Relaxed point defects in Na3AuGa4Si8O24 (P2)

Each is one defect in a periodic cell, named by the atoms that it adds and removes. Nearby atoms may have rearranged, and its site needn't be the most stable one. Unless it was free, the lattice is the bulk crystal's, which may come from another functional.

O in place of one Si atom (Au2Ga8Na6O49Si15, charge -2, atomic moments summing to 1.8 μB), loosely relaxed in r2SCAN:
80
Lattice="-2.9289 0 -9.1439 5.2969 -8.7622 0.0043 -5.2969 -8.7622 -0.0043" pbc="T T T"
Na -2.88 -8.772 -9.131
Ga -2.98 -3.507 -9.113
Na -0.028 -5.358 -8.877
O -4.607 -12.018 -8.234
O 0.636 -12.087 -8.127
O -1.984 -10.709 -8.137
O -2.054 -1.83 -8.084
O -2.252 -13.542 -7.968
O -4.837 -9.266 -7.871
O 0.408 -9.317 -7.876
O -6.346 -7.087 -7.875
O 1.581 -7.03 -7.859
O -2.185 -4.742 -7.854
O -1.093 -7.091 -7.812
O -3.709 -6.95 -7.823
Si -2.352 -15.001 -7.338
Si 0.254 -7.852 -7.302
Si -5.003 -7.799 -7.259
Si -2.378 -6.198 -7.233
Si -4.636 -12.228 -6.607
Si 0.629 -12.204 -6.481
Si -1.997 -10.613 -6.484
Si -1.997 -1.878 -6.463
O 0.672 -5.023 -6.217
O -0.678 -2.736 -6.059
O -3.35 -11.41 -6.017
O -0.659 -11.36 -5.96
O -4.705 -4.945 -5.983
O -2.1 -9.115 -5.917
O -3.349 -2.648 -5.937
O -2.319 -15.21 -5.722
O 0.256 -7.735 -5.661
O -2.014 -0.452 -5.745
O -5 -7.699 -5.63
O -2.386 -6.378 -5.613
Ga 1.277 -6.345 -4.913
Ga -1.368 -16.606 -4.558
Na 1.266 -9.64 -4.587
Ga -1.513 -7.877 -4.564
Ga -4.074 -6.048 -4.592
Na -4.033 -9.629 -4.524
Au -0.519 -4.312 -3.762
O -0.477 -15.047 -3.609
O -2.183 -10.672 -3.569
O 2.175 -7.797 -3.608
Au -2.751 -12.549 -3.511
O -3.203 -7.686 -3.537
O -0.793 -6.345 -3.505
O 0.133 -2.442 -3.485
O 1.499 -5.409 -3.4
O 0.35 -11.342 -3.25
O -3.418 -4.789 -3.306
O 2.861 -11.05 -3.228
O -0.52 -8.869 -3.237
O -6.081 -8.897 -3.067
Si 1.691 -12.078 -2.72
Si -0.862 -10.367 -2.739
Si -1.013 -1.674 -2.678
Si -0.526 -14.907 -1.986
Si 2.124 -7.775 -1.973
Si -3.232 -7.792 -1.905
Si -0.579 -6.288 -1.859
O -0.524 -13.46 -1.353
O -3.027 -12.879 -1.386
O 0.769 -7.047 -1.39
O -4.51 -6.915 -1.375
O 3.414 -6.907 -1.426
O -1.879 -7.117 -1.29
O -3.406 -9.218 -1.247
O 2.037 -9.197 -1.241
O 1.717 -12.006 -1.069
O -0.953 -10.606 -1.11
O -0.721 -4.869 -1.125
O -0.99 -1.969 -1.056
O 1.538 -3.026 -0.905
Ga 0.002 -12.18 -0.083
Na -2.718 -5.22 -0.085
Na -0.055 -0.044 -0.11
Ga 2.648 -10.55 -0.03
Ga -2.661 -10.448 -0.018

O in place of one Si atom (Au2Ga8Na6O49Si15, charge -4), loosely relaxed in r2SCAN:
80
Lattice="-2.9289 0 -9.1439 5.2969 -8.7622 0.0043 -5.2969 -8.7622 -0.0043" pbc="T T T"
Ga -2.806 -12.235 -9.053
Ga -0.286 -10.597 -9.061
Na -8.135 -8.795 -9.079
Na -0.175 -5.208 -9.04
Na -2.85 -8.927 -8.911
Na -5.454 -5.304 -8.931
O -1.929 -10.81 -8.336
O -4.563 -12.081 -8.063
O -5.173 -9.17 -8.106
O -4.511 -3.345 -8.081
O -1.968 -1.965 -8.147
O 0.47 -9.194 -8.033
O -2.16 -4.792 -7.954
O -2.227 -13.6 -7.864
O -1.016 -7.007 -7.82
O -3.725 -6.876 -7.83
O 1.621 -7 -7.742
O -6.272 -7.06 -7.645
Si -2.308 -15.029 -7.188
Si 0.277 -7.836 -7.243
Si -2.344 -6.21 -7.244
Si -4.828 -7.936 -7.141
O -3.471 -9.103 -6.61
Si -1.875 -1.837 -6.507
Si -4.626 -12.256 -6.426
Si 0.907 -12.142 -6.418
O -2.108 -8.735 -6.154
O -5.717 -11.088 -6.001
O 0.27 -5.04 -6.014
O -2.833 -3.041 -6
O -4.747 -4.849 -5.902
O 0.272 -10.802 -5.844
O 3.086 -9.187 -5.819
Au -1.605 -11.409 -5.748
O -2.46 -15.123 -5.558
O 0.236 -7.743 -5.604
O -2.45 -6.255 -5.609
O -5.134 -7.628 -5.52
O -3.466 -11.921 -5.425
Ga -1.501 -16.591 -4.562
Na -4.11 -9.787 -4.595
Ga -1.537 -7.866 -4.584
Ga -4.224 -6.097 -4.615
Ga 1.154 -6.136 -4.623
Na 1.241 -9.582 -4.383
Au -1.357 -4.363 -4.436
O -3.236 -7.692 -3.568
O -0.568 -15.088 -3.5
O 2.109 -7.679 -3.517
O -0.527 -6.505 -3.515
O -0.894 -9.194 -3.337
O -3.526 -4.938 -3.272
O -0.83 -0.361 -3.267
O 1.647 -4.996 -3.182
O -2.329 -2.546 -3.201
O -2.326 -11.423 -3.098
O 0.388 -11.43 -3.098
O 0.344 -2.641 -3.132
Si -3.633 -12.255 -2.676
Si -0.979 -10.649 -2.672
Si 1.71 -12.241 -2.624
Si -0.972 -1.811 -2.618
Si -0.553 -14.94 -1.885
Si -3.245 -7.843 -1.942
Si 2.117 -7.826 -1.888
Si -0.556 -6.307 -1.883
O -3.436 -9.334 -1.411
O 2.064 -9.326 -1.379
O -1.892 -7.121 -1.367
O 0.76 -7.09 -1.305
O -4.525 -6.99 -1.339
O 3.415 -6.996 -1.324
O -0.686 -4.841 -1.271
O -0.656 -13.495 -1.218
O 1.854 -12.292 -1.034
O -0.995 -10.671 -1.039
O 1.689 -3.383 -1.016
O -0.948 -1.984 -1
Ga -2.662 -10.577 -0.08
Ga 0.013 -3.527 -0.002

O in place of one Si atom (Au2Ga8Na6O49Si15, charge -6), loosely relaxed in r2SCAN:
80
Lattice="-2.9289 0 -9.1439 5.2969 -8.7622 0.0043 -5.2969 -8.7622 -0.0043" pbc="T T T"
Ga -2.945 -12.165 -9.12
O -4.566 -12.077 -8.101
O 0.65 -12.026 -8.139
O -2.024 -10.639 -8.096
O -2.128 -1.623 -8.096
O -4.855 -9.26 -8.002
O 0.45 -9.264 -7.863
O -3.647 -7.032 -7.85
O -0.97 -6.989 -7.893
O -2.258 -4.731 -7.862
O -2.151 -13.487 -7.825
O -6.277 -7.024 -7.817
O 1.679 -6.983 -7.841
Si -2.296 -14.969 -7.25
Si -4.96 -7.849 -7.259
Si 0.339 -7.779 -7.324
Si -2.322 -6.218 -7.319
Si -4.674 -12.196 -6.489
Si 0.647 -12.165 -6.519
Si -2.033 -10.594 -6.454
Si -2.039 -1.764 -6.505
O -0.736 -2.638 -6.115
O -0.663 -11.339 -5.996
O -3.381 -2.549 -5.968
O -3.38 -11.354 -5.941
O -4.66 -4.897 -5.946
O 0.599 -4.911 -5.885
O -2.09 -9.133 -5.835
O 3.221 -9.145 -5.721
O -4.988 -7.853 -5.662
O 0.324 -7.738 -5.694
O -2.297 -6.479 -5.73
O -2.359 -15.182 -5.644
Ga 1.198 -6.286 -4.697
Ga -1.451 -7.85 -4.574
Ga -1.286 -16.666 -4.511
Na 1.232 -9.617 -4.524
Ga -3.78 -5.764 -4.449
Na -3.941 -9.907 -4.129
Au -1.556 -13.106 -4.022
Au -1.856 -4.317 -3.974
O -0.465 -15.096 -3.667
O -3.148 -7.546 -3.574
O -0.457 -6.469 -3.638
O -2.217 -11.166 -3.496
O 2.243 -7.923 -3.548
O -0.156 -2.764 -3.527
O 0.395 -11.328 -3.255
O -0.724 -9.039 -3.259
O -5.867 -9.002 -3.127
O 1.948 -5.564 -3.143
O 2.669 -10.68 -3
Si -0.957 -10.556 -2.754
Si 1.736 -12.086 -2.678
Si -1.031 -1.742 -2.724
O 1.057 -13.68 -2.647
O 0.903 -4.831 -2.47
Si -0.292 -14.705 -2.005
Si -0.319 -5.969 -2.005
Si -3.077 -7.665 -1.937
Si 2.233 -7.685 -1.928
O -1.713 -6.942 -1.471
O 3.626 -6.948 -1.477
O -3.224 -9.15 -1.392
O 0.84 -6.987 -1.344
O -4.415 -6.927 -1.321
O -0.937 -10.676 -1.103
O 2.07 -9.044 -1.067
O -0.961 -1.902 -1.061
O -0.764 -13.519 -1.006
O 1.703 -11.926 -0.994
O -0.861 -4.752 -1.042
O -3.613 -11.866 -0.823
Na 2.43 -5.1 -0.417
Na -0.096 -17.463 -0.303
Na -0.067 -8.735 -0.23
Ga -2.718 -10.484 -0.095
Na -2.739 -5.209 -0.101
Ga 0.033 -3.384 -0.116
Ga 2.666 -10.488 -0.025

O in place of one Si atom (Au2Ga8Na6O49Si15, charge +1, atomic moments summing to 0.9 μB), loosely relaxed in r2SCAN:
80
Lattice="-2.9289 0 -9.1439 5.2969 -8.7622 0.0043 -5.2969 -8.7622 -0.0043" pbc="T T T"
Ga -0.277 -10.524 -9.136
O -2.053 -1.882 -8.258
O -4.693 -12.073 -8.166
O 0.603 -12.059 -8.144
O -2 -10.632 -8.149
O -4.946 -9.196 -7.955
O -2.276 -13.409 -7.832
O 0.448 -9.242 -7.848
O -2.25 -4.678 -7.838
O -3.638 -6.985 -7.703
O -1.001 -6.97 -7.727
O -6.311 -6.912 -7.704
O 1.626 -6.908 -7.712
Si -2.346 -14.866 -7.198
Si -5.003 -7.777 -7.23
Si 0.323 -7.782 -7.217
Si -2.329 -6.143 -7.235
Si -2.091 -1.696 -6.61
Si 0.623 -12.174 -6.506
Si -4.736 -12.029 -6.532
Si -2.025 -10.521 -6.517
O -0.723 -2.392 -6.105
O -0.766 -11.444 -5.954
O -3.414 -11.241 -6.031
O -3.394 -2.514 -6.021
O -2.024 -9.056 -5.876
O 3.122 -8.996 -5.922
O -4.699 -4.882 -5.886
O 0.387 -4.704 -5.691
O -4.987 -7.706 -5.579
O 0.316 -7.647 -5.565
O -2.386 -14.879 -5.526
O -2.285 -6.169 -5.549
Ga -4.119 -6.144 -4.602
Au -1.439 -4.478 -4.58
Ga -1.336 -16.72 -4.531
Au -1.909 -12.905 -4.45
Na 1.247 -9.585 -4.534
Ga -1.362 -7.946 -4.497
Ga 1.234 -6.258 -4.52
Na -3.976 -9.811 -4.278
O -3.055 -7.613 -3.553
O -0.396 -3.057 -3.623
O -0.4 -15.123 -3.508
O -2.276 -11.104 -3.519
O 2.259 -7.657 -3.495
O -0.346 -6.421 -3.437
O -3.206 -4.704 -3.421
O 0.213 -11.588 -3.255
O -5.958 -9.19 -3.277
O 2.605 -10.875 -3.205
O -0.601 -9.093 -3.209
O -3.145 -13.741 -2.943
Si -1.139 -1.889 -2.784
Si 1.632 -12.057 -2.682
Si -0.979 -10.59 -2.735
O 1.351 -3.912 -2.382
Si -0.424 -14.976 -1.872
Si -3.086 -7.817 -1.916
Si 2.219 -7.78 -1.839
Si -0.447 -6.257 -1.799
O -3.368 -9.306 -1.41
O -1.68 -7.242 -1.313
O 3.639 -7.153 -1.308
O -4.304 -6.862 -1.346
O 0.984 -6.845 -1.266
O -0.622 -13.535 -1.248
O 1.98 -9.208 -1.191
O -0.814 -4.855 -1.16
O 1.662 -12.053 -1.053
O -1.003 -10.729 -1.085
O -0.995 -2.041 -1.144
O 1.707 -3.565 -1.025
Na 5.212 -8.786 -0.193
Ga -2.678 -10.49 -0.08
Na -0.044 -8.778 -0.085
Na -2.752 -5.218 -0.063
Ga -0.066 -3.515 -0.052
Ga -0.035 -12.198 -0.022
Na 2.721 -5.283 -0.003

O in place of one Si atom (Au2Ga8Na6O49Si15, charge +3, atomic moments summing to 0.9 μB), loosely relaxed in r2SCAN:
80
Lattice="-2.9289 0 -9.1439 5.2969 -8.7622 0.0043 -5.2969 -8.7622 -0.0043" pbc="T T T"
Ga -2.953 -12.212 -9.141
Ga -0.329 -10.506 -9.131
Ga -5.515 -10.374 -9.098
Na -0.157 -5.318 -9.092
Ga -3.117 -3.49 -9.112
O -4.7 -12.044 -8.153
O -2.05 -10.615 -8.154
O -1.995 -1.909 -8.244
O 0.55 -12.075 -8.073
O 0.44 -9.222 -7.908
O -4.837 -9.142 -7.883
O -2.172 -4.638 -7.943
O -2.27 -13.405 -7.803
O -6.367 -6.96 -7.717
O -1.077 -6.994 -7.707
O 1.555 -6.86 -7.678
O -3.738 -6.792 -7.707
Si -2.353 -6.07 -7.276
Si -2.371 -14.875 -7.22
Si 0.273 -7.791 -7.237
Si -5.008 -7.707 -7.209
Si -2.052 -1.725 -6.582
Si -4.719 -12.034 -6.513
Si -2.071 -10.442 -6.52
Si 0.534 -12.012 -6.432
O -3.343 -11.351 -5.999
O -0.646 -11.007 -5.963
O -3.32 -2.618 -6.01
O -0.654 -2.339 -6.045
O -2.253 -8.975 -5.874
O 3.107 -9.022 -5.909
O 0.308 -4.724 -5.698
O 0.17 -13.389 -5.588
O 0.247 -7.71 -5.574
O -5.01 -7.616 -5.562
O -2.426 -5.991 -5.593
O -2.388 -14.926 -5.525
Au -1.437 -4.491 -4.58
Ga -1.324 -16.807 -4.508
Au -1.748 -13.182 -4.501
Na 1.229 -9.641 -4.534
Ga -1.404 -8.025 -4.485
Ga 1.179 -6.361 -4.55
Ga -4.135 -6.145 -4.538
Na -3.929 -9.817 -4.322
O -2.078 -11.382 -3.656
O -0.385 -15.162 -3.453
O 2.274 -7.683 -3.505
O -3.051 -7.599 -3.534
O -0.356 -3.181 -3.549
O -0.365 -6.483 -3.443
O -3.121 -4.71 -3.412
O -5.874 -9.258 -3.281
O -3.15 -13.714 -3.219
O 0.316 -11.618 -3.229
O 2.681 -10.893 -3.196
O -0.692 -9.189 -3.224
Si -1.074 -1.937 -2.757
Si -0.921 -10.7 -2.734
Si 1.723 -12.068 -2.643
O -3.74 -12.415 -2.476
Si -3.062 -7.834 -1.892
Si -0.407 -15.011 -1.818
Si 2.229 -7.797 -1.843
Si -0.434 -6.26 -1.805
O -3.307 -9.341 -1.39
O -1.661 -7.232 -1.291
O 3.645 -7.188 -1.288
O -4.287 -6.899 -1.307
O 1.017 -6.821 -1.295
O -0.621 -13.559 -1.218
O 1.952 -9.232 -1.225
O -0.741 -4.822 -1.198
O 1.76 -3.69 -1.234
O -1.032 -10.794 -1.093
O -0.956 -2.064 -1.107
O 1.706 -12.07 -1.017
Na -0.062 -0.046 -0.172
Na -0.014 -8.724 -0.078
Na -2.722 -5.241 -0.049

O in place of one Si atom (Au2Ga8Na6O49Si15, charge -1, atomic moments summing to 0.9 μB), loosely relaxed in r2SCAN:
80
Lattice="-2.9289 0 -9.1439 5.2969 -8.7622 0.0043 -5.2969 -8.7622 -0.0043" pbc="T T T"
Ga -3.057 -3.473 -9.059
Na -0.156 -5.325 -9.02
O -4.706 -12.022 -8.233
O -2.041 -10.652 -8.172
O 0.563 -12.074 -8.097
O -2.086 -1.808 -8.096
O -2.283 -13.474 -7.982
O -4.871 -9.212 -7.912
O 0.362 -9.282 -7.842
O -6.32 -6.988 -7.805
O -3.669 -6.952 -7.775
O -1.039 -7.013 -7.765
O 1.648 -7.034 -7.752
O -2.228 -4.694 -7.794
Si -2.342 -14.909 -7.306
Si -4.991 -7.768 -7.233
Si 0.281 -7.814 -7.24
Si -2.353 -6.169 -7.195
Si -4.758 -12.194 -6.595
Si 0.605 -12.208 -6.472
Si -2.106 -10.585 -6.543
Si -2.071 -1.796 -6.463
O 0.648 -4.976 -6.168
O -3.499 -11.281 -6.079
O -0.866 -11.575 -5.967
O -0.785 -2.685 -6.026
O 1.827 -11.273 -5.942
O -2.063 -9.142 -5.885
O -4.67 -4.916 -5.885
O 3.213 -9.106 -5.774
O -2.244 -14.904 -5.646
O -4.996 -7.716 -5.6
O 0.289 -7.705 -5.598
O -2.349 -6.37 -5.572
Ga 1.183 -6.226 -4.727
Au -1.965 -12.967 -4.646
Ga -1.484 -7.887 -4.573
Ga -1.336 -16.637 -4.51
Na 1.263 -9.595 -4.46
Ga -4.011 -6.078 -4.535
Na -3.976 -9.724 -4.382
Au -0.491 -4.338 -3.709
O -0.433 -15.083 -3.567
O -2.22 -11.285 -3.608
O 2.181 -7.728 -3.584
O -3.213 -13.892 -3.522
O -3.163 -7.669 -3.53
O -0.556 -6.441 -3.496
O 0.178 -2.5 -3.362
O 0.352 -11.449 -3.3
O -0.77 -9.109 -3.291
O 2.839 -11.027 -3.215
O -3.387 -4.842 -3.216
O -6.078 -8.937 -3.063
Si -0.975 -10.635 -2.802
Si 1.717 -12.101 -2.709
Si -1.008 -1.715 -2.659
Si -0.482 -14.934 -1.941
Si -3.17 -7.79 -1.901
Si 2.175 -7.748 -1.945
Si -0.522 -6.218 -1.827
O -3.243 -12.837 -1.559
O 3.519 -7.016 -1.354
O 0.892 -6.88 -1.385
O -0.62 -13.482 -1.332
O -3.39 -9.243 -1.304
O 1.951 -9.171 -1.254
O -1.776 -7.16 -1.323
O -4.417 -6.873 -1.338
O -1.027 -10.715 -1.154
O 1.671 -11.977 -1.065
O -0.774 -4.866 -1.016
O -1.038 -1.95 -1.016
O 1.51 -3.083 -0.862
Na -2.808 -5.212 -0.162
Ga -0.062 -12.173 -0.1
Na 5.22 -8.769 -0.116
Na -0.055 -8.745 -0.134
Ga 2.592 -10.493 -0.033
Ga -2.685 -10.432 -0.006

O in place of one Si atom (Au2Ga8Na6O49Si15, charge -3, atomic moments summing to 0.9 μB), loosely relaxed in r2SCAN:
80
Lattice="-2.9289 0 -9.1439 5.2969 -8.7622 0.0043 -5.2969 -8.7622 -0.0043" pbc="T T T"
Ga -3.006 -3.468 -9.111
Na -0.034 -5.361 -8.939
O -4.613 -12.031 -8.239
O 0.607 -12.064 -8.129
O -2.001 -10.699 -8.133
O -2.075 -1.81 -8.096
O -2.244 -13.543 -7.961
O -4.839 -9.263 -7.883
O -6.334 -7.076 -7.885
O 1.588 -7.026 -7.878
O 0.395 -9.3 -7.84
O -1.078 -7.051 -7.795
O -3.697 -6.958 -7.812
O -2.21 -4.719 -7.845
Si -2.352 -15.007 -7.33
Si -5.003 -7.8 -7.253
Si 0.265 -7.822 -7.283
Si -2.378 -6.178 -7.229
Si -4.635 -12.23 -6.605
Si 0.61 -12.198 -6.488
Si -2.013 -10.597 -6.482
Si -2.002 -1.881 -6.476
O 0.718 -5.023 -6.22
O -0.691 -2.75 -6.094
O -3.368 -11.383 -6.023
O -0.672 -11.345 -5.955
O -4.722 -4.938 -5.987
O -3.359 -2.65 -5.954
O -2.1 -9.102 -5.91
O -1.994 -0.461 -5.768
O -2.334 -15.26 -5.733
O -5.005 -7.698 -5.629
O 0.269 -7.691 -5.646
O -2.385 -6.355 -5.605
Ga 1.271 -6.268 -4.817
Na 1.193 -9.676 -4.656
Ga -1.486 -7.854 -4.574
Ga -4.081 -6.038 -4.59
Ga -1.414 -16.613 -4.539
Na -4.045 -9.614 -4.489
Au -0.454 -4.308 -3.758
O -0.449 -15.06 -3.606
O 2.167 -8.059 -3.591
Au -2.702 -12.637 -3.456
O -2.271 -10.694 -3.538
O -3.168 -7.656 -3.542
O -0.633 -6.35 -3.525
O 0.11 -2.427 -3.495
O 0.305 -11.357 -3.262
O -0.567 -8.895 -3.251
O 2.09 -5.748 -3.323
O -3.444 -4.768 -3.306
O 2.81 -10.987 -3.218
O -6.017 -8.893 -3.079
Si -0.921 -10.39 -2.76
Si 1.674 -12.052 -2.733
Si -1.031 -1.662 -2.699
Si -0.526 -14.917 -1.987
Si 2.133 -7.759 -1.996
Si -3.199 -7.761 -1.911
Si -0.53 -6.226 -1.861
O 0.804 -6.992 -1.371
O 3.49 -7.013 -1.396
O -4.456 -6.851 -1.382
O 2.038 -4.201 -1.404
O -0.596 -13.478 -1.322
O -1.828 -7.099 -1.335
O -3.394 -9.175 -1.231
O 1.986 -9.152 -1.173
O 1.684 -11.993 -1.077
O -0.981 -10.622 -1.121
O -0.761 -4.854 -1.067
O -1.027 -1.943 -1.065
O 1.5 -3 -0.909
Na 5.204 -8.775 -0.164
Ga -0.006 -12.186 -0.083
Na -2.75 -5.224 -0.108
Ga -2.671 -10.452 -0.026
Ga 2.621 -10.506 -0.031
Na 0.018 -8.754 -0.041

O in place of one Si atom (Au2Ga8Na6O49Si15, charge -5, atomic moments summing to 0.7 μB), loosely relaxed in r2SCAN:
80
Lattice="-2.9289 0 -9.1439 5.2969 -8.7622 0.0043 -5.2969 -8.7622 -0.0043" pbc="T T T"
O -4.546 -12.109 -8.131
O 0.654 -12.004 -8.121
O -1.996 -10.659 -8.115
O -2.127 -1.652 -8.086
O -2.168 -13.504 -7.859
O -4.843 -9.258 -7.92
O 0.424 -9.243 -7.876
O -6.3 -7.039 -7.807
O -3.657 -6.979 -7.813
O -1.007 -6.959 -7.815
O 1.647 -6.972 -7.832
O -2.253 -4.678 -7.805
Si -2.32 -14.971 -7.251
Si 0.311 -7.773 -7.304
Si -2.341 -6.156 -7.256
Si -4.961 -7.816 -7.25
Si -4.639 -12.206 -6.511
Si 0.654 -12.138 -6.501
Si -2.016 -10.564 -6.472
Si -2.012 -1.792 -6.496
O -0.685 -2.628 -6.124
O -3.349 -11.356 -5.97
O -0.629 -11.263 -5.981
O -2.115 -9.089 -5.864
O -4.705 -4.87 -5.931
O 0.616 -4.917 -5.894
O -3.343 -2.578 -5.932
O -2.042 -0.386 -5.75
O 0.309 -7.738 -5.672
O -2.368 -15.187 -5.639
O -4.975 -7.701 -5.627
O -2.378 -6.381 -5.636
Ga 1.186 -6.28 -4.683
Ga -4.066 -6.085 -4.593
Ga -1.372 -16.685 -4.502
Na 1.218 -9.639 -4.53
Ga -1.438 -7.874 -4.547
Na -3.94 -9.895 -4.169
Au -1.647 -13.036 -4.137
Au -1.657 -4.316 -3.966
O -0.538 -15.136 -3.645
O -3.154 -7.622 -3.563
O -0.462 -6.478 -3.624
O -2.23 -11.093 -3.471
O 2.207 -7.919 -3.539
O -0.125 -2.72 -3.538
O 0.377 -11.381 -3.244
O -0.671 -9.036 -3.249
O 1.967 -5.533 -3.157
O 2.67 -10.718 -3.061
O -5.894 -8.991 -3.138
O 1.226 -13.736 -2.936
Si 1.753 -12.121 -2.722
Si -0.941 -10.549 -2.739
Si -1.038 -1.733 -2.723
O 0.901 -4.829 -2.467
Si -0.363 -14.798 -2.014
Si -0.311 -5.968 -1.984
Si -3.068 -7.661 -1.921
Si 2.206 -7.725 -1.91
O -1.708 -6.933 -1.466
O 3.597 -6.981 -1.438
O -3.234 -9.109 -1.3
O 0.851 -6.987 -1.323
O -4.409 -6.883 -1.343
O -0.701 -13.476 -1.18
O -0.921 -10.665 -1.085
O 2.042 -9.1 -1.091
O -0.977 -1.901 -1.072
O 1.714 -12.005 -1.037
O -0.83 -4.763 -0.994
O -3.594 -11.848 -0.817
Na 2.481 -5.077 -0.414
Na -0.078 -17.471 -0.258
Na -0.057 -8.728 -0.189
Ga -2.7 -10.486 -0.076
Ga 0.06 -3.372 -0.093
Ga 0.003 -12.175 -0.017
Ga 2.666 -10.516 -0.02
Na -2.699 -5.204 -0.041

O in place of one Au atom (AuGa8Na6O49Si16, charge -1), loosely relaxed in r2SCAN:
80
Lattice="-2.9289 0 -9.1439 5.2969 -8.7622 0.0043 -5.2969 -8.7622 -0.0043" pbc="T T T"
Ga -0.257 -10.522 -9.124
Na -2.899 -8.778 -9.092
Na -8.205 -8.741 -9.141
Na -5.555 -5.235 -9.132
Na -0.247 -5.239 -9.106
Ga -2.925 -3.475 -9.122
O 0.671 -12.055 -8.118
O -4.619 -12.047 -8.147
O -1.957 -10.697 -8.111
O -1.97 -1.934 -8.132
O -4.895 -9.254 -7.883
O 0.438 -9.229 -7.877
O -2.233 -4.748 -7.863
O -2.225 -13.482 -7.842
O -6.424 -7.059 -7.789
O -1.119 -7.059 -7.8
O -3.774 -6.938 -7.828
O 1.534 -6.889 -7.803
Si -5.063 -7.795 -7.25
Si 0.252 -7.771 -7.253
Si -2.403 -14.938 -7.206
Si -2.427 -6.211 -7.246
Si 0.652 -12.185 -6.47
Si -4.591 -12.148 -6.506
Si -1.951 -10.582 -6.461
Si -1.98 -1.813 -6.497
O -3.297 -11.35 -5.961
O -4.708 -4.919 -5.953
O -3.291 -2.641 -5.959
O -0.594 -2.516 -5.963
O -0.588 -11.281 -5.93
O -2.078 -9.091 -5.888
O 3.175 -9.116 -5.865
O 0.629 -4.868 -5.901
O -2.419 -15.13 -5.584
O -5.052 -7.694 -5.616
O 0.258 -7.662 -5.621
O -2.461 -6.403 -5.619
Na 1.206 -9.597 -4.655
Ga -1.455 -16.609 -4.563
Na -4.08 -9.619 -4.563
Ga -1.469 -7.858 -4.565
Ga 1.197 -6.191 -4.586
Ga -4.181 -6.121 -4.586
Au -1.48 -4.383 -4.623
O -0.587 -6.373 -3.585
O -0.532 -15.125 -3.545
O -2.338 -12.172 -3.463
O -2.185 -10.702 -3.51
O -3.186 -7.695 -3.546
O 2.127 -7.745 -3.542
O -6.046 -9.137 -3.305
O 0.429 -11.332 -3.219
O -0.58 -8.918 -3.202
O -3.525 -4.879 -3.247
O 0.391 -2.686 -3.192
O -2.293 -2.522 -3.184
O 1.476 -5.205 -2.977
Si 1.71 -12.157 -2.651
Si -0.789 -10.408 -2.676
Si -0.908 -1.822 -2.655
Si -3.732 -12.424 -2.623
Si -0.549 -14.956 -1.921
Si -3.184 -7.763 -1.909
Si 2.098 -7.823 -1.905
Si -0.499 -6.193 -1.945
O -1.85 -6.989 -1.375
O 3.441 -7.049 -1.361
O -4.498 -6.938 -1.353
O 1.99 -9.289 -1.272
O -3.322 -9.22 -1.261
O 0.76 -7.051 -1.326
O -0.66 -4.737 -1.274
O -0.684 -13.514 -1.249
O -0.941 -10.688 -1.071
O -3.585 -12.078 -1.029
O 1.714 -12.069 -1.014
O -0.916 -1.931 -1.019
Ga 0.02 -12.247 -0.001
Ga -2.641 -10.512 -0.037

O in place of one Au atom (AuGa8Na6O49Si16, charge -3), loosely relaxed in r2SCAN:
80
Lattice="-2.9289 0 -9.1439 5.2969 -8.7622 0.0043 -5.2969 -8.7622 -0.0043" pbc="T T T"
Ga -2.919 -12.214 -9.102
Ga -0.27 -10.466 -9.054
Na -0.264 -5.23 -9.122
Na -5.53 -5.147 -9.053
Ga -2.97 -3.439 -9.097
Na 2.354 -8.736 -9.037
O -4.615 -12.065 -8.106
O 0.655 -11.848 -8.113
O -2.035 -10.646 -8.089
O -2.006 -1.899 -8.124
O -2.054 -4.677 -8.016
O 0.346 -9.069 -7.896
O -3.662 -7.249 -7.875
O -2.203 -13.472 -7.817
O -5.013 -9.316 -7.837
O -6.445 -7.076 -7.799
O 1.478 -6.799 -7.77
O -1.223 -6.901 -7.685
Si -5.063 -7.821 -7.264
Si -2.721 -5.988 -7.257
Si -2.41 -14.936 -7.205
Si 0.128 -7.627 -7.231
O -4.213 -5.14 -7.101
Si -4.61 -12.134 -6.468
Si -2.018 -1.836 -6.486
Si 0.651 -12.405 -6.414
Si -1.948 -10.578 -6.441
O -0.53 -11.185 -6.025
O -3.249 -2.763 -5.966
O -0.575 -2.439 -5.955
O -3.268 -11.413 -5.914
O -2.176 -9.122 -5.805
O 3.064 -9.144 -5.844
O 0.561 -4.84 -5.841
O -2.442 -15.133 -5.585
O -5.119 -7.662 -5.63
O 0.196 -7.611 -5.583
O -2.567 -6.321 -5.572
O 0.237 -13.21 -5.037
Na 1.008 -9.677 -4.765
Au -1.596 -4.396 -4.663
Ga -1.513 -16.615 -4.581
Na -4.155 -9.573 -4.616
Ga -1.551 -7.812 -4.579
Ga 1.197 -6.124 -4.537
Ga -4.269 -6.001 -4.496
O -0.586 -15.224 -3.465
O -3.245 -7.675 -3.513
O 2.074 -7.708 -3.522
O -0.549 -6.368 -3.514
O -0.853 -9.108 -3.29
O -0.844 -0.408 -3.349
O -2.267 -11.35 -3.223
O 1.765 -4.933 -3.172
O -2.27 -2.645 -3.151
O 0.412 -2.631 -3.22
O 0.446 -11.306 -3.121
O -3.535 -4.985 -2.936
Si -3.554 -12.187 -2.673
Si -0.943 -10.584 -2.675
Si -0.919 -1.843 -2.665
Si 1.687 -12.195 -2.565
Si -0.577 -14.976 -1.868
Si -3.234 -7.776 -1.887
Si 2.068 -7.803 -1.888
Si -0.575 -6.19 -1.884
O 1.954 -9.268 -1.263
O -3.346 -9.248 -1.28
O -4.557 -6.999 -1.281
O -1.891 -7.019 -1.332
O 0.754 -6.979 -1.339
O 3.395 -7.039 -1.305
O -0.706 -4.725 -1.267
O -0.694 -13.514 -1.224
O -3.587 -12.024 -1.04
O -0.974 -10.693 -1.027
O -0.914 -1.868 -1.039
O 1.693 -12.017 -0.936
Ga -2.685 -10.538 -0.023
Na -0.002 -8.837 -0.021
